Relaxed structures from a DFT study of the fcc Ir(111) / 1 atomic plane of hcp Ti(0001) / fcc Ir(111) junction

They can include metastable forms and reference structures, such as a clean host or a free molecule. Learned potentials proposed many of the starting structures, and made any amorphous part.

One of the parted halves (Ir80Ti13), relaxed in r2SCAN with the first 32 atoms held:
93
Lattice="10.7785 0 0 -5.3892 9.3345 0 0 0 36" pbc="T T F"
Ir 0 1.556 6.5
Ir 2.695 1.556 6.5
Ir 5.389 1.556 6.5
Ir 8.084 1.556 6.5
Ir -1.347 3.889 6.5
Ir 1.347 3.889 6.5
Ir 4.042 3.889 6.5
Ir 6.737 3.889 6.5
Ir -2.695 6.223 6.5
Ir 0 6.223 6.5
Ir 2.695 6.223 6.5
Ir 5.389 6.223 6.5
Ir -4.042 8.557 6.5
Ir -1.347 8.557 6.5
Ir 1.347 8.557 6.5
Ir 4.042 8.557 6.5
Ir 1.347 0.778 8.73
Ir 4.042 0.778 8.73
Ir 6.737 0.778 8.73
Ir 9.431 0.778 8.73
Ir 0 3.111 8.73
Ir 2.695 3.111 8.73
Ir 5.389 3.111 8.73
Ir 8.084 3.111 8.73
Ir -1.347 5.445 8.73
Ir 1.347 5.445 8.73
Ir 4.042 5.445 8.73
Ir 6.737 5.445 8.73
Ir -2.695 7.779 8.73
Ir 0 7.779 8.73
Ir 2.695 7.779 8.73
Ir 5.389 7.779 8.73
Ir 8.074 0.003 10.937
Ir 10.773 0 10.927
Ir -1.349 2.339 10.931
Ir 1.348 2.335 10.928
Ir 4.047 2.32 10.937
Ir 6.739 2.341 10.936
Ir -2.687 4.678 10.938
Ir 0.005 4.675 10.939
Ir 2.701 4.662 10.936
Ir 5.388 4.666 10.931
Ir -1.349 7.005 10.94
Ir 1.343 6.999 10.945
Ir 4.027 7.004 10.935
Ir 6.726 7 10.931
Ir -2.694 9.329 10.933
Ir 0.002 9.331 10.943
Ir 2.68 1.541 13.136
Ir -1.328 3.889 13.145
Ir 5.356 6.222 13.146
Ir -4.063 8.56 13.15
Ir 4.033 8.575 13.141
Ir -0.002 1.555 13.158
Ir 5.404 1.55 13.177
Ir 8.094 1.572 13.161
Ir 1.352 3.872 13.161
Ir 4.057 3.857 13.155
Ir 6.749 3.914 13.152
Ir -2.71 6.243 13.168
Ir -0.016 6.222 13.172
Ir 2.682 6.205 13.174
Ir -1.355 8.574 13.167
Ir 1.359 8.552 13.175
Ir 2.737 3.057 15.449
Ir 5.466 3.106 15.445
Ir 8.115 3.176 15.439
Ir 4.016 5.379 15.44
Ir 6.7 5.494 15.435
Ir 5.329 7.771 15.433
Ir 1.327 0.747 15.456
Ir 6.754 0.735 15.532
Ir 4.092 0.77 15.472
Ir 9.426 0.814 15.469
Ir 0.048 3.103 15.473
Ir -1.376 5.497 15.461
Ir 1.33 5.46 15.504
Ir 2.688 7.724 15.47
Ir -2.674 7.794 15.506
Ir 0.005 7.773 15.525
Ti 2.65 1.208 17.514
Ti 7.823 1.967 17.496
Ti 1.919 4.091 17.5
Ti -0.894 4.177 17.486
Ti 1.361 7.012 17.533
Ti -4.253 8.15 17.497
Ti 3.687 8.804 17.543
Ti 5.389 0.307 17.571
Ti 4.602 3.264 17.624
Ti 7.09 4.733 17.617
Ti 4.505 6.115 17.616
Ti -1.552 7.034 17.573
Ti -0.011 1.567 17.745

One of the parted halves (Ir80Ti13, net moment 12 μB), relaxed in r2SCAN with the first 32 atoms held:
93
Lattice="10.7785 0 0 -5.3892 9.3345 0 0 0 36" pbc="T T F"
Ir 0 1.556 6.5
Ir 2.695 1.556 6.5
Ir 5.389 1.556 6.5
Ir 8.084 1.556 6.5
Ir -1.347 3.889 6.5
Ir 1.347 3.889 6.5
Ir 4.042 3.889 6.5
Ir 6.737 3.889 6.5
Ir -2.695 6.223 6.5
Ir 0 6.223 6.5
Ir 2.695 6.223 6.5
Ir 5.389 6.223 6.5
Ir -4.042 8.557 6.5
Ir -1.347 8.557 6.5
Ir 1.347 8.557 6.5
Ir 4.042 8.557 6.5
Ir 1.347 0.778 8.73
Ir 4.042 0.778 8.73
Ir 6.737 0.778 8.73
Ir 9.431 0.778 8.73
Ir 0 3.111 8.73
Ir 2.695 3.111 8.73
Ir 5.389 3.111 8.73
Ir 8.084 3.111 8.73
Ir -1.347 5.445 8.73
Ir 1.347 5.445 8.73
Ir 4.042 5.445 8.73
Ir 6.737 5.445 8.73
Ir -2.695 7.779 8.73
Ir 0 7.779 8.73
Ir 2.695 7.779 8.73
Ir 5.389 7.779 8.73
Ir 8.074 0.004 10.939
Ir 10.772 0.001 10.93
Ir -1.345 2.342 10.934
Ir 1.35 2.332 10.931
Ir 4.047 2.319 10.932
Ir 6.74 2.339 10.936
Ir -2.687 4.678 10.933
Ir 0.007 4.676 10.938
Ir 2.699 4.663 10.934
Ir 5.388 4.668 10.936
Ir -1.35 7.003 10.943
Ir 1.342 6.999 10.944
Ir 4.025 7.006 10.932
Ir 6.726 7.002 10.934
Ir -2.694 9.326 10.934
Ir 0.003 9.328 10.941
Ir 2.686 1.536 13.147
Ir 0.003 1.555 13.149
Ir 4.053 3.854 13.144
Ir 6.752 3.91 13.142
Ir 5.355 6.233 13.139
Ir 5.407 1.542 13.157
Ir 8.1 1.579 13.158
Ir -1.326 3.898 13.151
Ir 1.359 3.867 13.158
Ir -2.717 6.244 13.171
Ir -0.012 6.225 13.179
Ir 2.681 6.201 13.169
Ir -4.062 8.56 13.154
Ir -1.354 8.565 13.177
Ir 1.358 8.552 13.178
Ir 4.035 8.573 13.153
Ir 5.464 3.094 15.388
Ir 4.007 5.375 15.433
Ir 6.685 5.483 15.419
Ir 1.339 0.745 15.475
Ir 4.096 0.764 15.481
Ir 6.771 0.758 15.511
Ir 9.412 0.824 15.46
Ir 0.049 3.126 15.472
Ir 2.748 3.05 15.453
Ir 8.108 3.197 15.451
Ir 1.322 5.45 15.508
Ir -1.374 5.507 15.466
Ir 2.67 7.73 15.465
Ir -2.693 7.786 15.518
Ir 5.31 7.774 15.463
Ir 0.003 7.786 15.566
Ti 0.003 1.598 17.489
Ti 2.015 4.066 17.533
Ti -0.746 4.363 17.532
Ti -4.245 8.149 17.537
Ti 3.388 8.882 17.549
Ti 5.572 0.255 17.596
Ti 2.821 1.137 17.574
Ti 7.717 2.151 17.562
Ti 4.697 3.306 17.584
Ti 7.302 4.984 17.62
Ti 4.438 6.25 17.566
Ti 1.329 6.87 17.573
Ti -1.54 7.205 17.654

One of the parted halves (Ir80Ti13, net moment 17.7 μB), relaxed in r2SCAN with the first 32 atoms held:
93
Lattice="10.7785 0 0 -5.3892 9.3345 0 0 0 36" pbc="T T F"
Ir 0 1.556 6.5
Ir 2.695 1.556 6.5
Ir 5.389 1.556 6.5
Ir 8.084 1.556 6.5
Ir -1.347 3.889 6.5
Ir 1.347 3.889 6.5
Ir 4.042 3.889 6.5
Ir 6.737 3.889 6.5
Ir -2.695 6.223 6.5
Ir 0 6.223 6.5
Ir 2.695 6.223 6.5
Ir 5.389 6.223 6.5
Ir -4.042 8.557 6.5
Ir -1.347 8.557 6.5
Ir 1.347 8.557 6.5
Ir 4.042 8.557 6.5
Ir 1.347 0.778 8.73
Ir 4.042 0.778 8.73
Ir 6.737 0.778 8.73
Ir 9.431 0.778 8.73
Ir 0 3.111 8.73
Ir 2.695 3.111 8.73
Ir 5.389 3.111 8.73
Ir 8.084 3.111 8.73
Ir -1.347 5.445 8.73
Ir 1.347 5.445 8.73
Ir 4.042 5.445 8.73
Ir 6.737 5.445 8.73
Ir -2.695 7.779 8.73
Ir 0 7.779 8.73
Ir 2.695 7.779 8.73
Ir 5.389 7.779 8.73
Ir 8.072 0.004 10.939
Ir 10.77 0 10.933
Ir -1.346 2.341 10.932
Ir 1.351 2.328 10.932
Ir 4.046 2.318 10.931
Ir 6.74 2.341 10.935
Ir -2.685 4.68 10.931
Ir 0.007 4.674 10.939
Ir 2.698 4.66 10.935
Ir 5.389 4.667 10.935
Ir -1.347 7.005 10.943
Ir 1.342 7 10.943
Ir 4.025 7.005 10.931
Ir 6.727 7.002 10.934
Ir -2.693 9.324 10.939
Ir 0.002 9.331 10.943
Ir -0.002 1.556 13.148
Ir 4.051 3.857 13.137
Ir 6.757 3.914 13.137
Ir 5.354 6.23 13.136
Ir 2.688 1.535 13.153
Ir 5.414 1.555 13.164
Ir 8.097 1.579 13.158
Ir -1.327 3.895 13.152
Ir 1.358 3.864 13.158
Ir -2.709 6.246 13.161
Ir -0.009 6.219 13.18
Ir 2.679 6.2 13.164
Ir -4.071 8.559 13.158
Ir -1.349 8.566 13.181
Ir 1.352 8.552 13.18
Ir 4.025 8.571 13.153
Ir 5.465 3.117 15.411
Ir 4.011 5.378 15.405
Ir 6.693 5.509 15.401
Ir 1.321 0.737 15.465
Ir 4.11 0.77 15.465
Ir 6.76 0.76 15.53
Ir 9.404 0.82 15.466
Ir 2.749 3.043 15.461
Ir 0.046 3.113 15.465
Ir 8.115 3.195 15.459
Ir 1.32 5.432 15.532
Ir -1.377 5.512 15.466
Ir 2.651 7.722 15.466
Ir -2.696 7.811 15.535
Ir 5.3 7.765 15.461
Ir -0.002 7.78 15.563
Ti 2.801 0.888 17.524
Ti -0.009 1.556 17.509
Ti -0.839 4.319 17.523
Ti 3.396 8.796 17.525
Ti 5.636 0.12 17.617
Ti 7.737 2.093 17.564
Ti 4.653 3.047 17.597
Ti 1.966 3.909 17.565
Ti 7.144 4.852 17.593
Ti 4.323 6.112 17.598
Ti 1.309 6.722 17.618
Ti -1.586 7.163 17.62
Ti -4.348 8 17.568

One of the parted halves (Ir80), relaxed in r2SCAN with the first 32 atoms held:
80
Lattice="10.7785 0 0 -5.3892 9.3345 0 0 0 36" pbc="T T F"
Ir 1.343 0.78 26.437
Ir 4.037 0.78 26.437
Ir 6.732 0.78 26.437
Ir 9.427 0.78 26.437
Ir -0.004 3.114 26.437
Ir 2.69 3.114 26.437
Ir 5.385 3.114 26.437
Ir 8.079 3.114 26.437
Ir -1.352 5.447 26.437
Ir 1.343 5.447 26.437
Ir 4.037 5.447 26.437
Ir 6.732 5.447 26.437
Ir -2.699 7.781 26.437
Ir -0.004 7.781 26.437
Ir 2.69 7.781 26.437
Ir 5.385 7.781 26.437
Ir -0.004 1.558 28.667
Ir 2.69 1.558 28.667
Ir 5.385 1.558 28.667
Ir 8.079 1.558 28.667
Ir -1.352 3.892 28.667
Ir 1.343 3.892 28.667
Ir 4.037 3.892 28.667
Ir 6.732 3.892 28.667
Ir -2.699 6.225 28.667
Ir -0.004 6.225 28.667
Ir 2.69 6.225 28.667
Ir 5.385 6.225 28.667
Ir -4.046 8.559 28.667
Ir -1.352 8.559 28.667
Ir 1.343 8.559 28.667
Ir 4.037 8.559 28.667
Ir 1.344 0.78 19.807
Ir 4.039 0.78 19.807
Ir 6.733 0.78 19.805
Ir 9.428 0.779 19.806
Ir -0.003 3.113 19.806
Ir 2.692 3.113 19.806
Ir 5.386 3.113 19.806
Ir 8.081 3.113 19.805
Ir -1.35 5.447 19.806
Ir 1.344 5.447 19.806
Ir 4.039 5.447 19.806
Ir 6.734 5.447 19.806
Ir -2.698 7.78 19.806
Ir -0.003 7.78 19.806
Ir 2.692 7.78 19.806
Ir 5.387 7.78 19.806
Ir -0.008 1.558 21.992
Ir 2.687 1.558 21.993
Ir 5.382 1.558 21.992
Ir 8.076 1.558 21.991
Ir -1.355 3.891 21.991
Ir 1.339 3.891 21.992
Ir 4.034 3.891 21.992
Ir 6.729 3.891 21.992
Ir -2.702 6.225 21.992
Ir -0.007 6.225 21.992
Ir 2.687 6.225 21.992
Ir 5.382 6.225 21.992
Ir -4.05 8.558 21.992
Ir -1.355 8.559 21.992
Ir 1.34 8.559 21.992
Ir 4.034 8.559 21.992
Ir 2.689 0.002 24.219
Ir 5.383 0.002 24.218
Ir 8.078 0.003 24.218
Ir 10.772 0.002 24.218
Ir 1.341 2.336 24.218
Ir 4.036 2.336 24.218
Ir 6.731 2.336 24.218
Ir 9.425 2.336 24.218
Ir -0.006 4.67 24.218
Ir 2.688 4.67 24.218
Ir 5.383 4.67 24.218
Ir 8.078 4.67 24.218
Ir -1.353 7.003 24.218
Ir 1.341 7.003 24.218
Ir 4.036 7.003 24.218
Ir 6.73 7.003 24.218
